Relaxed structures from a DFT study of the aqueous cleavage of the Si-N bond of Si(NH2)3-NH2 (a cluster model of silicon nitride) by OH⁻; 3 further explicit waters

They can include metastable forms and fragments. Learned potentials proposed many of the starting structures.

The reactants' complex (15 H, 4 N, 4 O and 1 Si atoms, charge -1, singlet), relaxed in B3LYP-D4 in a continuum of water:
24
pbc="F F F"
N -1.607 -0.102 0.47
Si -1.098 -0.117 -1.163
N -2.465 -0.697 -2.029
N -0.448 1.477 -1.396
N 0.207 -1.155 -1.646
O 1.98 -0.016 2.033
O 1.388 -2.268 0.777
O 2.134 1.625 -0.057
O -0.09 1.221 2.945
H -1.052 0.344 1.202
H -2.123 -0.895 0.843
H -3.394 -0.337 -1.822
H -2.385 -0.946 -3.012
H -1.002 2.258 -1.046
H -0.106 1.708 -2.329
H -0.006 -1.989 -2.191
H 1.07 -0.731 -1.985
H 2.767 -0.003 2.596
H 1.645 -1.435 1.283
H 0.961 -1.924 -0.042
H 1.24 1.571 -0.468
H 2.098 1.008 0.736
H -0.464 0.683 3.657
H 0.75 0.718 2.643

The products' complex (15 H, 4 N, 4 O and 1 Si atoms, charge -1, singlet), relaxed in B3LYP-D4 in a continuum of water:
24
pbc="F F F"
N -0.782 1.165 -1.064
Si -0.255 1.396 0.573
N -1.765 1.19 1.456
N 0.425 2.995 0.545
N 0.777 -2.234 -1.99
O 0.818 0.392 1.212
O 3.046 0.071 -0.12
O -2.46 -1.511 0.945
O 0.258 -2.173 0.77
H -1.328 0.334 -1.283
H -0.114 1.343 -1.812
H -1.675 1.204 2.473
H -2.523 1.826 1.202
H 0.991 3.283 1.342
H -0.156 3.775 0.241
H 0.452 -1.329 -2.339
H 0.303 -2.95 -2.545
H 0.477 -1.213 0.973
H 2.961 -0.801 -0.531
H 2.176 0.2 0.388
H -1.545 -1.869 0.868
H -2.298 -0.544 1.124
H 0.449 -2.255 -0.204
H 1.771 -2.295 -2.223

An intermediate (15 H, 4 N, 4 O and 1 Si atoms, charge -1, singlet), relaxed in B3LYP-D4 in a continuum of water:
24
pbc="F F F"
N 1.146 -2.142 1.507
Si 0.414 -0.922 0.479
N 0.125 0.288 1.882
N 1.46 0.291 -0.339
N -1.339 -0.892 0.117
O 0.677 -2.047 -0.928
O 0.516 1.59 -2.538
O -2.045 1.24 -1.499
O -1.087 2.536 0.939
H 1.029 -2.108 2.515
H 1.28 -3.094 1.179
H -0.485 -0.091 2.611
H 0.99 0.543 2.363
H 1.79 1.055 0.252
H 2.275 -0.127 -0.789
H -1.952 -0.648 0.896
H -1.7 -1.738 -0.322
H 0.428 -1.631 -1.765
H 0.854 1.087 -1.719
H 0.738 1.023 -3.29
H -1.799 0.431 -0.952
H -1.218 1.423 -1.999
H -0.624 1.704 1.304
H -1.474 2.229 0.095

An intermediate (15 H, 4 N, 4 O and 1 Si atoms, charge -1, singlet), relaxed in B3LYP-D4 in a continuum of water:
24
pbc="F F F"
N 1.704 -0.182 2.121
Si 0.658 -0.055 0.74
N -0.221 1.452 0.457
N -0.029 -1.484 -0.037
N -0.961 -0.369 2.222
O -0.889 -0.728 -2.654
O 1.185 0.824 -2.884
O -2.411 1.164 -1.281
O 1.91 0.198 -0.388
H 1.423 -0.626 2.989
H 2.697 -0.319 1.949
H 0.345 2.162 -0.006
H -0.68 1.891 1.253
H 0.682 -2.084 -0.453
H -0.679 -2.075 0.478
H -0.892 -1.274 2.694
H -0.964 0.343 2.957
H -0.698 -1.063 -1.741
H -0.079 -0.125 -2.824
H 1.833 0.476 -3.513
H -2.021 0.505 -1.899
H -1.663 1.289 -0.632
H 1.635 0.42 -1.33
H -1.884 -0.337 1.781
